Relaxed structures from a DFT study of Ti(C6H6)2 adsorbed on Si-terminated TiSi(210) (axes b < c < a)

They can include metastable forms and reference structures, such as a clean host or a free molecule. Learned potentials proposed many of the starting structures, and made any amorphous part.

A slab (C12H12Si64Ti65), relaxed in rev-vdW-DF2 with the first 72 atoms held:
153
Lattice="13.9654 0 0 -0.3216 13.9617 0 0 0 27.5" pbc="T T F"
Si 6.966 1.031 6
Si 13.211 1.752 6
Si 3.394 4.522 6
Si 9.639 5.242 6
Si -0.178 8.012 6
Si 6.067 8.733 6
Si 10.216 11.503 6
Si 2.496 12.223 6
Ti 4.547 0.161 6.142
Ti 8.825 2.804 6.142
Ti 0.975 3.652 6.142
Ti 5.253 6.295 6.142
Ti 11.369 7.142 6.142
Ti 1.682 9.785 6.142
Ti 7.797 10.633 6.142
Ti 12.075 13.275 6.142
Ti 1.365 0.478 6.636
Ti 5.644 3.121 6.636
Ti 11.759 3.969 6.636
Ti 2.072 6.612 6.636
Ti 8.187 7.459 6.636
Ti 12.466 10.102 6.636
Ti 4.616 10.95 6.636
Ti 8.894 13.593 6.636
Si 10.945 1.531 6.778
Si 3.225 2.251 6.778
Si 7.373 5.021 6.778
Si 13.618 5.742 6.778
Si 3.802 8.511 6.778
Si 10.047 9.232 6.778
Si 0.23 12.002 6.778
Si 6.475 12.723 6.778
Si 1.505 2.589 8.426
Si 7.75 3.309 8.426
Si 11.899 6.079 8.426
Si 4.179 6.8 8.426
Si 8.327 9.57 8.426
Si 0.607 10.29 8.426
Si 4.755 13.06 8.426
Si 11.001 13.781 8.426
Ti 6.936 0.871 8.568
Ti 13.052 1.719 8.568
Ti 3.365 4.362 8.568
Ti 9.48 5.209 8.568
Ti 13.758 7.852 8.568
Ti 5.908 8.7 8.568
Ti 10.186 11.343 8.568
Ti 2.336 12.19 8.568
Ti 3.755 1.188 9.062
Ti 9.87 2.036 9.062
Ti 0.183 4.679 9.062
Ti 6.298 5.526 9.062
Ti 10.577 8.169 9.062
Ti 2.727 9.017 9.062
Ti 7.005 11.66 9.062
Ti 13.12 12.507 9.062
Si 1.336 0.318 9.204
Si 5.484 3.088 9.204
Si 11.73 3.809 9.204
Si 1.913 6.579 9.204
Si 8.158 7.299 9.204
Si 12.306 10.069 9.204
Si 4.586 10.79 9.204
Si 8.735 13.559 9.204
Si 13.582 0.656 10.852
Si 5.862 1.377 10.852
Si 10.01 4.146 10.852
Si 2.29 4.867 10.852
Si 6.438 7.637 10.852
Si 12.683 8.357 10.852
Si 2.866 11.127 10.852
Si 9.112 11.848 10.852
Ti 1.48 2.418 11.033
Ti 7.576 3.283 11.04
Ti 11.873 5.908 11.039
Ti 4.006 6.77 11.04
Ti 8.303 9.397 11.039
Ti 0.429 10.268 11.025
Ti 4.732 12.886 11.039
Ti 10.833 13.748 11.048
Ti 7.974 0.098 11.511
Ti 12.254 2.741 11.494
Ti 4.405 3.589 11.511
Ti 8.681 6.229 11.508
Ti 0.833 7.081 11.504
Ti 5.113 9.723 11.508
Ti 11.229 10.571 11.514
Ti 1.539 13.205 11.548
Si 3.628 1.111 11.627
Si 9.794 1.91 11.623
Si 0.056 4.607 11.62
Si 6.222 5.402 11.629
Si 10.45 8.092 11.624
Si 2.662 8.892 11.609
Si 6.882 11.582 11.627
Si 13.055 12.373 11.671
Ti 9.981 4.028 13.347
Ti 12.539 8.339 13.348
Ti 2.867 10.999 13.342
Ti 13.552 0.527 13.365
Ti 5.738 1.37 13.354
Ti 2.156 4.864 13.354
Ti 6.422 7.51 13.355
Si 1.026 9.172 13.412
Ti 8.982 11.835 13.356
Si 8.184 2.194 13.527
Si 0.372 3.002 13.484
Si 4.61 5.683 13.534
Si 10.767 6.487 13.528
Si 7.203 9.976 13.525
Si 11.429 12.663 13.544
Si 3.658 13.473 13.52
Ti 3.279 7.802 13.749
Ti 10.428 0.826 13.763
Ti 2.532 1.722 13.775
Ti 6.855 4.315 13.771
Ti 12.923 5.222 13.764
Ti 9.351 8.699 13.766
Ti 5.791 12.188 13.773
Ti 13.701 11.327 13.934
Si 12.049 2.746 14.141
Si 4.385 3.406 14.191
Si 8.495 6.213 14.187
Si 0.811 6.919 14.186
Si 4.933 9.694 14.18
Si 11.193 10.389 14.196
Si 1.403 13.215 14.226
Si 7.639 13.88 14.191
H -0.021 10.057 15.516
H 2.474 10.44 15.623
H 13.493 1.479 15.822
H 1.972 2.069 15.815
C 0.412 10.742 16.294
C 1.828 10.808 16.428
C 0.181 1.132 16.626
C 1.57 1.355 16.557
Ti 0.871 12.942 16.982
H 12.456 10.939 17.316
C 13.534 11.07 17.401
H 3.515 1.062 17.511
C 2.441 0.89 17.576
C 2.429 11.311 17.594
C 13.569 0.488 17.743
H 3.513 11.392 17.667
H 12.492 0.338 17.796
C 0.185 11.398 18.624
C 1.591 11.557 18.715
C 0.444 0.211 18.85
C 1.846 0.383 18.755
H 13.532 11.588 19.499
H 2.477 0.136 19.606
H 2.034 11.845 19.666
H -0.305 13.786 19.772

A slab (C12H12Si64Ti65), relaxed in rev-vdW-DF2 with the first 72 atoms held:
153
Lattice="13.9654 0 0 -0.3216 13.9617 0 0 0 27.5" pbc="T T F"
Si 6.966 1.031 6
Si 13.211 1.752 6
Si 3.394 4.522 6
Si 9.639 5.242 6
Si -0.178 8.012 6
Si 6.067 8.733 6
Si 10.216 11.503 6
Si 2.496 12.223 6
Ti 4.547 0.161 6.142
Ti 8.825 2.804 6.142
Ti 0.975 3.652 6.142
Ti 5.253 6.295 6.142
Ti 11.369 7.142 6.142
Ti 1.682 9.785 6.142
Ti 7.797 10.633 6.142
Ti 12.075 13.275 6.142
Ti 1.365 0.478 6.636
Ti 5.644 3.121 6.636
Ti 11.759 3.969 6.636
Ti 2.072 6.612 6.636
Ti 8.187 7.459 6.636
Ti 12.466 10.102 6.636
Ti 4.616 10.95 6.636
Ti 8.894 13.593 6.636
Si 10.945 1.531 6.778
Si 3.225 2.251 6.778
Si 7.373 5.021 6.778
Si 13.618 5.742 6.778
Si 3.802 8.511 6.778
Si 10.047 9.232 6.778
Si 0.23 12.002 6.778
Si 6.475 12.723 6.778
Si 1.505 2.589 8.426
Si 7.75 3.309 8.426
Si 11.899 6.079 8.426
Si 4.179 6.8 8.426
Si 8.327 9.57 8.426
Si 0.607 10.29 8.426
Si 4.755 13.06 8.426
Si 11.001 13.781 8.426
Ti 6.936 0.871 8.568
Ti 13.052 1.719 8.568
Ti 3.365 4.362 8.568
Ti 9.48 5.209 8.568
Ti 13.758 7.852 8.568
Ti 5.908 8.7 8.568
Ti 10.186 11.343 8.568
Ti 2.336 12.19 8.568
Ti 3.755 1.188 9.062
Ti 9.87 2.036 9.062
Ti 0.183 4.679 9.062
Ti 6.298 5.526 9.062
Ti 10.577 8.169 9.062
Ti 2.727 9.017 9.062
Ti 7.005 11.66 9.062
Ti 13.12 12.507 9.062
Si 1.336 0.318 9.204
Si 5.484 3.088 9.204
Si 11.73 3.809 9.204
Si 1.913 6.579 9.204
Si 8.158 7.299 9.204
Si 12.306 10.069 9.204
Si 4.586 10.79 9.204
Si 8.735 13.559 9.204
Si 13.582 0.656 10.852
Si 5.862 1.377 10.852
Si 10.01 4.146 10.852
Si 2.29 4.867 10.852
Si 6.438 7.637 10.852
Si 12.683 8.357 10.852
Si 2.866 11.127 10.852
Si 9.112 11.848 10.852
Ti 1.48 2.417 11.04
Ti 7.575 3.284 11.042
Ti 11.871 5.906 11.039
Ti 4.005 6.773 11.025
Ti 8.303 9.398 11.039
Ti 0.442 10.254 11.049
Ti 4.729 12.89 11.039
Ti 10.827 13.754 11.04
Ti 7.976 0.101 11.509
Ti 12.253 2.739 11.508
Ti 4.403 3.591 11.51
Ti 8.68 6.232 11.512
Ti 0.84 7.082 11.505
Ti 5.121 9.723 11.489
Ti 11.225 10.569 11.51
Ti 1.54 13.21 11.512
Si 3.63 1.114 11.629
Si 9.794 1.913 11.628
Si 0.056 4.601 11.622
Si 6.224 5.405 11.619
Si 10.451 8.092 11.626
Si 6.883 11.588 11.62
Si 13.047 12.379 11.626
Si 2.676 8.881 11.681
Ti 2.145 4.847 13.345
Ti 13.568 0.527 13.354
Ti 5.73 1.373 13.357
Ti 9.992 4.021 13.356
Ti 6.423 7.518 13.351
Ti 12.55 8.344 13.353
Ti 2.841 11.019 13.355
Ti 8.985 11.841 13.354
Si 8.183 2.196 13.534
Si 0.37 2.995 13.527
Si 4.595 5.686 13.457
Si 10.763 6.491 13.53
Si 1.036 9.174 13.521
Si 7.207 9.989 13.524
Si 11.436 12.664 13.53
Si 3.626 13.479 13.535
Ti 10.426 0.822 13.767
Ti 2.526 1.729 13.77
Ti 6.85 4.315 13.755
Ti 12.905 5.199 13.758
Ti 9.35 8.703 13.767
Ti 13.68 11.296 13.768
Ti 5.782 12.205 13.753
Ti 3.29 7.813 13.966
Si 4.935 9.753 14.127
Si 12.064 2.716 14.187
Si 4.38 3.425 14.194
Si 8.49 6.213 14.191
Si 0.77 6.886 14.155
Si 11.207 10.388 14.189
Si 1.354 13.196 14.194
Si 7.638 13.883 14.189
H 3.16 6.293 16.097
C 3.639 7.247 16.346
H 5.664 6.4 16.475
H 1.733 8.342 16.498
C 2.814 8.406 16.629
C 5.049 7.278 16.674
C 3.401 9.562 17.236
C 5.615 8.444 17.261
H 6.675 8.463 17.51
C 4.794 9.581 17.541
H 2.779 10.427 17.461
H 5.231 10.457 18.019
Ti 3.862 7.765 18.474
H 2.694 4.988 18.98
H 5.138 5.2 19.513
C 3.065 5.882 19.479
H 1.125 6.876 19.493
C 4.453 6.006 19.769
C 2.177 6.953 19.766
C 4.944 7.196 20.387
C 2.672 8.15 20.366
H 6.008 7.301 20.594
H 1.996 8.98 20.564
C 4.052 8.258 20.694
H 4.435 9.179 21.131

A slab (C12H12Si64Ti65), relaxed in rev-vdW-DF2 with the first 72 atoms held:
153
Lattice="13.9654 0 0 -0.3216 13.9617 0 0 0 27.5" pbc="T T F"
Si 6.966 1.031 6
Si 13.211 1.752 6
Si 3.394 4.522 6
Si 9.639 5.242 6
Si -0.178 8.012 6
Si 6.067 8.733 6
Si 10.216 11.503 6
Si 2.496 12.223 6
Ti 4.547 0.161 6.142
Ti 8.825 2.804 6.142
Ti 0.975 3.652 6.142
Ti 5.253 6.295 6.142
Ti 11.369 7.142 6.142
Ti 1.682 9.785 6.142
Ti 7.797 10.633 6.142
Ti 12.075 13.275 6.142
Ti 1.365 0.478 6.636
Ti 5.644 3.121 6.636
Ti 11.759 3.969 6.636
Ti 2.072 6.612 6.636
Ti 8.187 7.459 6.636
Ti 12.466 10.102 6.636
Ti 4.616 10.95 6.636
Ti 8.894 13.593 6.636
Si 10.945 1.531 6.778
Si 3.225 2.251 6.778
Si 7.373 5.021 6.778
Si 13.618 5.742 6.778
Si 3.802 8.511 6.778
Si 10.047 9.232 6.778
Si 0.23 12.002 6.778
Si 6.475 12.723 6.778
Si 1.505 2.589 8.426
Si 7.75 3.309 8.426
Si 11.899 6.079 8.426
Si 4.179 6.8 8.426
Si 8.327 9.57 8.426
Si 0.607 10.29 8.426
Si 4.755 13.06 8.426
Si 11.001 13.781 8.426
Ti 6.936 0.871 8.568
Ti 13.052 1.719 8.568
Ti 3.365 4.362 8.568
Ti 9.48 5.209 8.568
Ti 13.758 7.852 8.568
Ti 5.908 8.7 8.568
Ti 10.186 11.343 8.568
Ti 2.336 12.19 8.568
Ti 3.755 1.188 9.062
Ti 9.87 2.036 9.062
Ti 0.183 4.679 9.062
Ti 6.298 5.526 9.062
Ti 10.577 8.169 9.062
Ti 2.727 9.017 9.062
Ti 7.005 11.66 9.062
Ti 13.12 12.507 9.062
Si 1.336 0.318 9.204
Si 5.484 3.088 9.204
Si 11.73 3.809 9.204
Si 1.913 6.579 9.204
Si 8.158 7.299 9.204
Si 12.306 10.069 9.204
Si 4.586 10.79 9.204
Si 8.735 13.559 9.204
Si 13.582 0.656 10.852
Si 5.862 1.377 10.852
Si 10.01 4.146 10.852
Si 2.29 4.867 10.852
Si 6.438 7.637 10.852
Si 12.683 8.357 10.852
Si 2.866 11.127 10.852
Si 9.112 11.848 10.852
Ti 1.479 2.418 11.039
Ti 7.579 3.279 11.039
Ti 11.876 5.906 11.039
Ti 4.001 6.777 11.024
Ti 8.303 9.396 11.04
Ti 0.44 10.257 11.049
Ti 4.73 12.889 11.034
Ti 10.826 13.754 11.039
Ti 7.977 0.099 11.511
Ti 12.253 2.739 11.508
Ti 4.405 3.59 11.503
Ti 8.685 6.233 11.507
Ti 0.836 7.081 11.515
Ti 5.111 9.714 11.547
Ti 11.225 10.569 11.51
Ti 1.539 13.213 11.492
Si 3.628 1.117 11.62
Si 9.794 1.911 11.629
Si 0.057 4.601 11.624
Si 6.234 5.401 11.607
Si 10.454 8.092 11.626
Si 6.878 11.583 11.628
Si 13.043 12.382 11.623
Si 2.663 8.882 11.676
Ti 13.55 0.538 13.346
Ti 2.144 4.848 13.348
Ti 6.437 7.508 13.342
Ti 5.728 1.373 13.354
Ti 9.994 4.02 13.355
Si 4.597 5.677 13.404
Ti 12.555 8.345 13.357
Ti 2.836 11 13.367
Ti 8.988 11.841 13.354
Si 8.182 2.192 13.534
Si 0.373 2.996 13.528
Si 10.775 6.487 13.525
Si 1.038 9.172 13.548
Si 7.23 9.983 13.521
Si 11.433 12.665 13.527
Si 3.621 13.475 13.485
Ti 6.851 4.31 13.747
Ti 10.427 0.824 13.771
Ti 2.529 1.733 13.763
Ti 12.923 5.209 13.767
Ti 9.363 8.697 13.773
Ti 13.677 11.297 13.761
Ti 5.782 12.194 13.776
Ti 3.309 7.829 13.946
Si 1.33 13.222 14.136
Si 12.066 2.723 14.187
Si 4.384 3.428 14.186
Si 8.506 6.202 14.178
Si 0.8 6.898 14.201
Si 4.974 9.724 14.221
Si 11.211 10.389 14.191
Si 7.635 13.877 14.193
H 3.585 6.532 15.52
H 6.078 6.958 15.559
H 2.711 11.843 15.734
H 5.133 12.512 15.842
C 4.029 7.218 16.29
C 5.446 7.324 16.378
C 3.34 11.512 16.567
C 4.717 11.802 16.577
Ti 4.427 9.416 16.969
H 2.146 7.337 17.396
C 3.221 7.506 17.436
C 6.076 7.852 17.518
H 7.159 7.968 17.546
H 1.654 10.645 17.637
C 2.726 10.835 17.645
C 5.549 11.37 17.642
H 6.615 11.592 17.642
C 3.876 7.845 18.636
C 5.276 8.07 18.671
C 3.513 10.596 18.799
C 4.907 10.834 18.785
H 3.285 8.005 19.537
H 5.746 8.372 19.604
H 3.05 10.19 19.696
H 5.498 10.616 19.672

A slab (C12H12Si64Ti65), relaxed in rev-vdW-DF2 with the first 72 atoms held:
153
Lattice="13.9654 0 0 -0.3216 13.9617 0 0 0 27.5" pbc="T T F"
Si 6.966 1.031 6
Si 13.211 1.752 6
Si 3.394 4.522 6
Si 9.639 5.242 6
Si -0.178 8.012 6
Si 6.067 8.733 6
Si 10.216 11.503 6
Si 2.496 12.223 6
Ti 4.547 0.161 6.142
Ti 8.825 2.804 6.142
Ti 0.975 3.652 6.142
Ti 5.253 6.295 6.142
Ti 11.369 7.142 6.142
Ti 1.682 9.785 6.142
Ti 7.797 10.633 6.142
Ti 12.075 13.275 6.142
Ti 1.365 0.478 6.636
Ti 5.644 3.121 6.636
Ti 11.759 3.969 6.636
Ti 2.072 6.612 6.636
Ti 8.187 7.459 6.636
Ti 12.466 10.102 6.636
Ti 4.616 10.95 6.636
Ti 8.894 13.593 6.636
Si 10.945 1.531 6.778
Si 3.225 2.251 6.778
Si 7.373 5.021 6.778
Si 13.618 5.742 6.778
Si 3.802 8.511 6.778
Si 10.047 9.232 6.778
Si 0.23 12.002 6.778
Si 6.475 12.723 6.778
Si 1.505 2.589 8.426
Si 7.75 3.309 8.426
Si 11.899 6.079 8.426
Si 4.179 6.8 8.426
Si 8.327 9.57 8.426
Si 0.607 10.29 8.426
Si 4.755 13.06 8.426
Si 11.001 13.781 8.426
Ti 6.936 0.871 8.568
Ti 13.052 1.719 8.568
Ti 3.365 4.362 8.568
Ti 9.48 5.209 8.568
Ti 13.758 7.852 8.568
Ti 5.908 8.7 8.568
Ti 10.186 11.343 8.568
Ti 2.336 12.19 8.568
Ti 3.755 1.188 9.062
Ti 9.87 2.036 9.062
Ti 0.183 4.679 9.062
Ti 6.298 5.526 9.062
Ti 10.577 8.169 9.062
Ti 2.727 9.017 9.062
Ti 7.005 11.66 9.062
Ti 13.12 12.507 9.062
Si 1.336 0.318 9.204
Si 5.484 3.088 9.204
Si 11.73 3.809 9.204
Si 1.913 6.579 9.204
Si 8.158 7.299 9.204
Si 12.306 10.069 9.204
Si 4.586 10.79 9.204
Si 8.735 13.559 9.204
Si 13.582 0.656 10.852
Si 5.862 1.377 10.852
Si 10.01 4.146 10.852
Si 2.29 4.867 10.852
Si 6.438 7.637 10.852
Si 12.683 8.357 10.852
Si 2.866 11.127 10.852
Si 9.112 11.848 10.852
Ti 1.485 2.412 11.043
Ti 7.58 3.281 11.037
Ti 11.876 5.905 11.04
Ti 4.007 6.768 11.037
Ti 8.295 9.405 11.048
Ti 0.436 10.261 11.04
Ti 4.731 12.886 11.029
Ti 10.831 13.751 11.039
Ti 7.976 0.105 11.502
Ti 12.258 2.741 11.508
Ti 4.405 3.584 11.511
Ti 8.684 6.229 11.509
Ti 0.832 7.078 11.51
Ti 5.116 9.727 11.491
Ti 11.224 10.569 11.512
Ti 1.542 13.21 11.505
Si 3.635 1.108 11.623
Si 9.802 1.911 11.621
Si 0.063 4.599 11.628
Si 6.224 5.398 11.624
Si 10.452 8.092 11.626
Si 2.653 8.89 11.622
Si 13.048 12.38 11.627
Si 6.869 11.603 11.683
Ti 5.743 1.366 13.344
Ti 6.43 7.501 13.35
Ti 13.576 0.527 13.354
Ti 10.006 4.02 13.353
Ti 2.167 4.847 13.357
Ti 12.556 8.342 13.355
Ti 2.86 10.983 13.354
Ti 9.001 11.822 13.356
Si 8.195 2.199 13.52
Si 0.384 2.995 13.533
Si 4.618 5.674 13.53
Si 10.774 6.489 13.53
Si 1.042 9.168 13.532
Si 7.206 9.968 13.52
Si 11.443 12.661 13.532
Si 3.64 13.455 13.476
Ti 10.442 0.826 13.758
Ti 2.534 1.713 13.763
Ti 6.862 4.313 13.766
Ti 12.923 5.207 13.767
Ti 3.277 7.782 13.752
Ti 9.355 8.7 13.767
Ti 13.686 11.291 13.767
Ti 5.778 12.172 13.977
Si 4.927 9.641 14.133
Si 7.679 13.887 14.149
Si 12.078 2.72 14.188
Si 4.394 3.396 14.191
Si 8.504 6.208 14.19
Si 0.813 6.888 14.189
Si 11.214 10.385 14.194
Si 1.367 13.186 14.174
H 5.617 13.557 16.219
C 5.375 12.505 16.403
H 7.485 11.867 16.483
C 6.45 11.555 16.625
H 3.215 12.854 16.583
C 4.017 12.131 16.727
C 6.151 10.265 17.17
H 6.957 9.553 17.343
C 3.74 10.841 17.254
C 4.803 9.911 17.479
H 2.715 10.568 17.506
H 4.586 8.934 17.909
Ti 5.314 11.834 18.505
H 6.608 0.668 19.261
H 4.173 0.256 19.727
H 7.969 12.815 19.658
C 5.967 13.675 19.678
C 6.919 12.645 19.896
C 4.584 13.439 19.929
C 6.494 11.37 20.375
C 4.164 12.174 20.437
H 7.219 10.57 20.515
H 3.106 11.986 20.614
C 5.117 11.146 20.666
H 4.788 10.169 21.015
